Relaxed crystal structures

Tb2AgTl (P4/mmm), relaxed in r2SCAN:
{"group": "P4/mmm", "cell": {"a": 3.666, "c": 7.594}, "sites": [["Tb", "2g", 0, 0, 0.2357], ["Ag", "1c", 0.5, 0.5, 0], ["Tl", "1d", 0.5, 0.5, 0.5]]}

La2AgIn (P4/mmm), relaxed in r2SCAN:
{"group": "P4/mmm", "cell": {"a": 3.807, "c": 8.101}, "sites": [["La", "2g", 0, 0, 0.2402], ["Ag", "1c", 0.5, 0.5, 0], ["In", "1d", 0.5, 0.5, 0.5]]}

Ac2CuGa (Fm-3m), relaxed in r2SCAN:
{"group": "Fm-3m", "cell": {"a": 7.743}, "sites": [["Ac", "8c", 0.25, 0.25, 0.25], ["Cu", "4a", 0, 0, 0], ["Ga", "4b", 0.5, 0.5, 0.5]]}

La2AgAl (Fm-3m), relaxed in r2SCAN:
{"group": "Fm-3m", "cell": {"a": 7.676}, "sites": [["La", "8c", 0.25, 0.25, 0.25], ["Ag", "4a", 0, 0, 0], ["Al", "4b", 0.5, 0.5, 0.5]]}

La2AgAl (P4/mmm), relaxed in r2SCAN:
{"group": "P4/mmm", "cell": {"a": 3.718, "c": 7.99}, "sites": [["La", "2g", 0, 0, 0.2533], ["Ag", "1c", 0.5, 0.5, 0], ["Al", "1d", 0.5, 0.5, 0.5]]}

La2AuIn (Fm-3m), relaxed in r2SCAN:
{"group": "Fm-3m", "cell": {"a": 7.771}, "sites": [["La", "8c", 0.25, 0.25, 0.25], ["Au", "4a", 0, 0, 0], ["In", "4b", 0.5, 0.5, 0.5]]}

La2AuIn (P4/mmm), relaxed in r2SCAN:
{"group": "P4/mmm", "cell": {"a": 3.775, "c": 8.094}, "sites": [["La", "2g", 0, 0, 0.2319], ["Au", "1c", 0.5, 0.5, 0], ["In", "1d", 0.5, 0.5, 0.5]]}

La2AgTl (P4/mmm), relaxed in r2SCAN:
{"group": "P4/mmm", "cell": {"a": 3.826, "c": 8.073}, "sites": [["La", "2g", 0, 0, 0.2374], ["Ag", "1c", 0.5, 0.5, 0], ["Tl", "1d", 0.5, 0.5, 0.5]]}

Ac2CuTl (P4/mmm), relaxed in PBEsol:
{"group": "P4/mmm", "cell": {"a": 3.822, "c": 8.065}, "sites": [["Ac", "2g", 0, 0, 0.2216], ["Cu", "1c", 0.5, 0.5, 0], ["Tl", "1d", 0.5, 0.5, 0.5]]}

Ac2CuGa (Fm-3m), relaxed in PBEsol:
{"group": "Fm-3m", "cell": {"a": 7.602}, "sites": [["Ac", "8c", 0.25, 0.25, 0.25], ["Cu", "4a", 0, 0, 0], ["Ga", "4b", 0.5, 0.5, 0.5]]}

Ac2CuIn (P4/mmm), relaxed in r2SCAN:
{"group": "P4/mmm", "cell": {"a": 3.893, "c": 8.157}, "sites": [["Ac", "2g", 0, 0, 0.2259], ["Cu", "1c", 0.5, 0.5, 0], ["In", "1d", 0.5, 0.5, 0.5]]}

La2AuTl (P4/mmm), relaxed in r2SCAN:
{"group": "P4/mmm", "cell": {"a": 3.801, "c": 8.041}, "sites": [["La", "2g", 0, 0, 0.229], ["Au", "1c", 0.5, 0.5, 0], ["Tl", "1d", 0.5, 0.5, 0.5]]}

La2AuTl (Amm2), relaxed in r2SCAN:
{"group": "Amm2", "cell": {"a": 4.797, "b": 4.263, "c": 11.888}, "sites": [["La", "2a", 0, 0, 0.14], ["La", "2b", 0.5, 0, 0.8642], ["Au", "2a", 0, 0, 0.412], ["Tl", "2b", 0.5, 0, 0.5821]]}

La2AuTl (Pmma), relaxed in r2SCAN:
{"group": "Pmma", "cell": {"a": 5.554, "b": 3.845, "c": 10.878}, "sites": [["La", "2e", 0.25, 0, 0.1055], ["La", "2e", 0.25, 0, 0.6376], ["Au", "2f", 0.25, 0.5, 0.8673], ["Tl", "2f", 0.25, 0.5, 0.3707]]}
